Relaxed structures: amorphous Ta44Al36La20 oxide

A learned potential made each cell by melting and quenching, and set its density. DFT then relaxed only the atoms.

A cell of the glass (Al10La6O54Ta12), relaxed in r2SCAN:
82
Lattice="10.398 0 0 0 10.398 0 0 0 10.398" pbc="T T T"
O 4.972 8.564 0.531
O 4.087 4.975 0.66
O 9.159 1.003 0.77
La 1.534 4.309 0.781
La 7.518 9.767 0.879
O 3.352 0.801 0.994
La 8.59 5.895 1.125
Al 1.632 0.545 1.181
O 5.757 0.901 1.335
O 2.132 8.343 1.36
O 1.072 2.174 1.556
O 9.135 8.272 1.72
Al 3.858 8.351 1.87
O 9.211 3.644 2.175
O 0.365 6.351 2.346
Ta 4.825 5.076 2.432
O 6.623 5.272 2.365
Ta 9.774 1.951 2.512
O 4.5 3.076 2.546
O 0.683 10.178 2.475
Ta 4.382 1.058 2.757
O 4.277 6.906 2.803
Ta 0.363 8.282 2.772
O 2.462 4.644 2.913
O 4.116 9.58 3.11
O 8.329 0.74 3.365
O 2.94 1.709 3.962
Al 3.312 3.5 3.997
O 0.206 2.343 4.136
O 5.712 1.168 4.151
O 1.646 7.949 4.321
O 9.571 8.295 4.329
O 4.736 4.687 4.419
O 6.778 8.761 4.42
La 0.855 5.42 4.613
O 8.633 5.851 4.744
Ta 7.23 0.305 4.821
La 4.476 7.566 5.135
Ta 8.137 7.592 5.347
O 2.237 3.759 5.362
La 6.891 4.232 5.504
O 0.898 0.127 5.643
Ta 1.477 1.915 5.703
Al 1.561 8.944 5.844
O 6.519 6.564 6.031
O 7.629 1.778 6.055
O 2.675 6.454 6.34
O 3.301 9.204 6.284
O 8.165 9.676 6.31
O 5.811 0.203 6.734
O 0.152 2.787 6.744
O 2.994 1.536 6.79
Al 4.053 0.195 7.114
O 8.584 7.289 7.19
O 0.712 8.096 7.182
O 5.426 4.792 7.516
O 0.427 5.254 7.484
O 8.088 4.624 7.619
Ta 7.564 0.54 7.725
Ta 1.778 6.486 7.926
Ta 6.962 6.317 8.176
O 5.556 7.614 8.212
Ta 9.776 3.705 8.289
O 8.621 1.965 8.509
Al 9.521 8.095 8.48
O 9.06 9.857 8.785
O 2.827 5.051 8.871
O 4.1 10.223 8.874
O 2.867 7.822 9.101
Ta 4.668 4.429 9.208
O 6.526 0.377 9.307
O 0.491 2.481 9.329
Al 4.489 8.519 9.252
O 4.708 2.617 9.5
O 8.062 7.296 9.504
O 0.397 7.384 9.528
Al 9.967 0.95 9.566
O 6.352 5.332 9.766
O 9.843 4.735 9.922
Al 4.84 0.934 10.136
Al 1.577 8.543 10.086
O 1.019 10.229 10.059

A cell of the glass (Al9La5O51Ta12), relaxed in r2SCAN:
77
Lattice="10.1688 0 0 0 10.1688 0 0 0 10.1688" pbc="T T T"
O 4.102 4.91 0.132
O 7.16 5.152 0.441
Ta 2.125 4.895 0.492
O 8.994 6.997 0.462
O 1.518 3.014 0.662
O 8.305 9.615 0.654
La 6.628 7.785 0.995
O 5.079 9.476 1.128
Ta 10.146 0.041 1.246
Al 5.665 0.926 1.298
O 1.846 0.503 1.362
O 4.283 1.965 1.533
O 1.518 6.319 1.51
Al 2.545 2.102 1.836
Al 10.117 7.036 1.832
La 5.745 3.912 2.041
O 3.064 4.194 2.225
O 9.398 1.136 2.513
O 0.02 8.67 2.625
O 6.618 1.438 2.729
O 9.23 6.066 2.979
O 5.828 7.008 3.115
O 7.912 3.682 3.34
Al 8.29 1.937 3.622
O 2.2 2.16 3.587
Ta 2.964 4.08 4.145
Ta 9.467 4.621 4.148
O 1.181 4.832 4.081
O 4.767 3.274 4.18
Al 0.182 8.855 4.443
O 9.866 2.73 4.541
O 3.801 5.764 4.584
La 5.32 0.938 4.667
Ta 5.231 6.956 4.869
O 1.779 8.325 4.873
O 4.431 8.78 4.952
Al 1.187 1.81 5.1
O 0.096 0.295 5.202
O 7.707 1.29 5.192
O 9.13 7.885 5.266
O 6.636 5.751 5.433
O 2.349 3.204 5.845
O 2.654 0.785 5.931
O 8.973 5.125 5.889
Ta 2.852 9.106 6.203
O 6.585 8.053 6.316
Ta 8.119 6.836 6.415
Al 9.059 0.884 6.5
O 5.035 1.946 6.72
La 6.838 3.592 6.873
O 4.384 6.857 6.925
O 0.262 2.042 7.204
Ta 3.345 2.512 7.402
O 1.686 8.672 7.632
O 4.235 9.349 7.607
O 7.788 1.58 7.656
O 4.539 4.125 7.739
Al 5.542 8.207 7.79
O 9.181 9.728 7.776
O 7.191 5.836 8.01
O 9.35 6.999 7.993
Al 0.109 8.489 8.385
O 2.045 3.748 8.464
O 8.792 3.789 8.492
Ta 4.041 5.826 8.56
O 2.935 1.301 8.715
O 6.709 9.115 8.805
Ta 0.325 2.922 8.92
O 2.344 6.284 9.089
Ta 7.786 0.424 9.175
O 5.032 7.293 9.334
Ta 8.552 5.544 9.429
La 3.071 9.371 9.776
O 9.715 1.381 9.861
O 0.192 4.794 9.922
O 0.66 8.877 10.026
O 6.573 1.553 10.093

A cell of the glass (Al10La6O54Ta12), relaxed in r2SCAN:
82
Lattice="10.398 0 0 0 10.398 0 0 0 10.398" pbc="T T T"
O 10.303 3.053 0.071
O 4.149 1.45 0.187
O 6.703 3.962 0.337
O 9.215 9.906 0.406
Ta 4.629 3.392 0.569
Ta 1.172 4.224 0.612
O 5.888 8.357 0.798
O 8.626 7.214 1.013
La 3.96 6.92 1.293
O 8.303 1.764 1.495
O 1.553 5.998 1.683
Ta 1.746 0.156 1.76
Al 7.236 3.064 1.814
O 2.996 9.171 1.868
Al 8.885 0.216 2.018
O 5.608 2.381 1.954
O 4.251 4.6 1.957
La 5.166 0.121 2.091
Ta 7.548 7.758 2.427
O 1.45 3.661 2.516
O 7.451 9.646 2.487
O 2.793 1.434 2.637
O 0.129 0.003 2.665
O 6.038 6.804 3.049
O 7.374 4.03 3.223
Ta 1.377 5.541 3.52
O 3.184 6.778 3.722
O 9.997 5.111 3.804
Al 2.317 2.673 3.879
O 8.714 7.709 3.875
Al 8.61 4.255 4.398
O 5.521 0.193 4.502
O 8.362 0.679 4.488
La 5.422 5.163 4.586
O 0.942 7.233 4.615
O 2.349 4.393 4.713
O 1.005 1.95 4.894
O 3.634 2.294 5.102
Al 9.812 7.994 5.247
Ta 2.76 7.846 5.301
O 3.214 9.635 5.436
O 9.079 3.056 5.638
O 7.63 5.119 5.613
O 10.339 9.657 5.596
Al 4.21 0.757 5.723
Ta 7.084 10.375 5.715
Ta 9.92 1.106 5.756
O 7.268 8.573 6.127
O 4.155 6.906 6.151
O 9.477 7.233 6.832
O 5.654 0.776 6.874
La 2.04 3.146 6.934
Al 8.631 4.343 6.929
O 8.305 0.681 7.019
O 1.776 7.758 6.966
O 10.321 4.778 7.252
O 5.314 4.878 7.302
O 3.321 1.123 7.546
O 0.365 1.417 7.499
Al 7.728 7.457 7.494
O 2.429 5.415 7.682
Ta 0.669 6.375 8.016
O 7.814 3.261 8.141
O 7.796 5.755 8.159
Ta 4.157 6.39 8.15
O 5.725 7.55 8.206
La 2.008 9.635 8.479
Ta 4.918 0.99 8.793
Ta 6.497 4.485 8.782
O 5.214 2.926 8.971
O 7.868 8.427 8.973
O 0.223 8.001 9.134
O 4.359 9.605 9.159
La 8.972 1.372 9.34
O 3.125 7.352 9.365
O 6.579 0.299 9.468
Al 6.133 8.846 9.478
O 0.628 5.527 9.695
O 4.879 5.39 9.77
Al 9.188 8.305 10.121
O 2.756 3.643 10.243
O 1.411 0.436 10.38

A cell of the glass (Al10La6O54Ta12), relaxed in r2SCAN:
82
Lattice="10.398 0 0 0 10.398 0 0 0 10.398" pbc="T T T"
Ta 2.785 6.956 0.317
La 9.69 10.186 0.357
O 7.973 7.63 0.453
O 3.986 2.537 0.604
O 7.842 4.581 0.668
O 5.31 4.79 0.749
O 9.443 2.213 1.054
O 1.093 7.102 1.12
La 3.156 0.505 1.416
O 3.292 8.527 1.433
O 6.752 1.925 1.476
O 1.716 2.318 1.934
Al 6.621 4.953 2.031
O 3.642 6.255 2.073
O 5.452 9.541 2.134
O 6.359 6.778 2.21
O 7.997 9.885 2.197
O 0.165 4.401 2.344
Al 7.829 7.99 2.322
O 0.594 9.604 2.382
Al 0.075 2.644 2.491
Al 0.582 7.83 2.635
Ta 4.747 7.804 2.61
La 3.412 3.952 2.825
O 9.359 7.093 2.811
Ta 6.593 0.766 2.876
O 4.644 1.391 3.159
O 5.573 4.207 3.363
O 7.948 4.686 3.392
Al 9.546 5.389 3.398
Al 0.637 0.153 3.931
O 10.291 1.758 3.985
O 7.227 8.251 4.03
O 2.417 0.254 4.07
O 1.379 7.208 4.069
O 7.271 1.989 4.175
Al 6.871 3.716 4.448
O 4.492 7.981 4.402
Ta 3.968 0.783 5.019
O 10.234 5.155 5.043
O 10.234 9.476 5.044
O 5.65 10.284 4.999
O 2.722 4.924 5.175
O 3.913 2.607 5.509
Ta 6.211 8.319 5.548
Ta 1.331 6.311 5.694
O 6.14 6.542 6.054
O 7.166 4.028 6.178
La 9.488 2.979 6.33
O 2.693 7.468 6.611
O 3.413 0.102 6.723
O 7.744 8.868 6.716
O 1.505 2.343 6.752
Ta 2.957 3.835 6.816
O 0.05 7.312 6.846
Ta 9.654 9.436 6.808
O 9.306 0.813 7.027
Al 6.305 5.243 7.215
O 5.115 8.716 7.314
O 1.503 4.923 7.378
O 1.168 9.797 7.552
O 4.596 4.628 7.684
Ta 3.287 8.65 7.94
Ta 2.027 1.019 8.164
O 3.175 2.715 8.518
O 7.051 6.107 8.625
Al 0.106 7.272 8.625
O 9.44 8.717 8.783
O 9.058 3.166 8.875
La 6.787 8.625 8.994
O 1.764 7.677 9.117
O 3.199 10.269 9.246
O 6.209 3.042 9.27
O 4.183 7.69 9.448
O 9.832 5.895 9.455
O 0.911 1.363 9.603
O 7.808 0.681 9.728
Ta 4.522 3.805 9.804
Al 8.156 5.988 10.023
Ta 7.823 2.525 10.175
La 0.601 3.888 10.157
O 2.82 5.06 10.194

A cell of the glass (Al9La5O51Ta12), relaxed in r2SCAN:
77
Lattice="10.1688 0 0 0 10.1688 0 0 0 10.1688" pbc="T T T"
O 1.264 7.523 0.023
Ta 3.151 3.599 0.077
Al 4.807 8.519 0.062
O 9.004 4.844 0.324
O 9.914 2.115 0.365
O 1.358 4.294 0.384
O 7.985 9.632 0.494
O 4.016 5.256 0.718
O 5.241 10.141 0.951
O 5.848 7.446 1.096
O 7.316 1.895 1.186
Al 7.683 7.946 1.223
O 3.38 8.589 1.232
Ta 9.089 0.836 1.365
Ta 0.065 5.433 1.643
O 3.395 2.832 1.729
Ta 1.64 8.234 1.777
O 0.416 9.754 1.824
O 9.156 6.98 2.003
O 6.421 4.868 2.186
Ta 4.987 5.91 2.213
O 1.585 6.389 2.443
O 7.411 8.563 2.926
O 9.781 4.297 3.004
O 9.019 1.385 3.141
La 4.658 9.762 3.266
O 3.858 4.854 3.429
O 2.945 0.986 3.647
La 7.356 3.287 3.633
O 2.266 8.626 3.605
O 5.306 2.093 3.705
Ta 3.498 2.819 3.734
O 4.929 7.25 3.808
O 1.62 3.023 4.255
O 7.91 5.72 4.347
Ta 8.239 7.515 4.286
La 0.696 0.312 4.415
Al 0.246 3.971 4.661
O 9.897 8.189 4.76
La 2.593 6.675 4.901
O 9.074 3.183 5.476
O 0.723 5.394 5.505
Al 5.418 7.516 5.542
O 3.902 3.336 5.677
O 7.062 8.084 5.706
O 4.439 8.923 5.94
O 8.774 0.594 6.322
O 1.694 0.706 6.416
O 4.589 6.264 6.409
O 6.576 2.946 6.486
Ta 8.408 2.266 7.069
Al 0.333 6.082 7.056
Ta 4.822 2.978 7.204
O 4.453 1.213 7.271
O 8.844 6.717 7.274
O 1.687 7.156 7.258
Al 4.33 9.669 7.518
O 0.042 2.326 7.963
La 8.193 9.025 7.952
Al 4.668 5.963 8.139
Ta 1.377 0.834 8.187
O 3.873 4.364 8.341
O 0.074 5.003 8.362
O 6.361 5.614 8.376
O 7.43 1.119 8.475
O 2.811 9.523 8.479
O 8.202 3.619 8.562
Ta 8.197 5.627 8.748
O 0.119 9.774 8.724
Al 2.248 7.833 8.762
O 5.602 9.376 8.781
O 3.961 7.306 9.045
O 2.396 2.134 9.23
Al 9.973 3.538 9.389
O 5.092 2.516 9.553
O 8.06 7.219 9.767
Ta 6.25 1.133 10.012
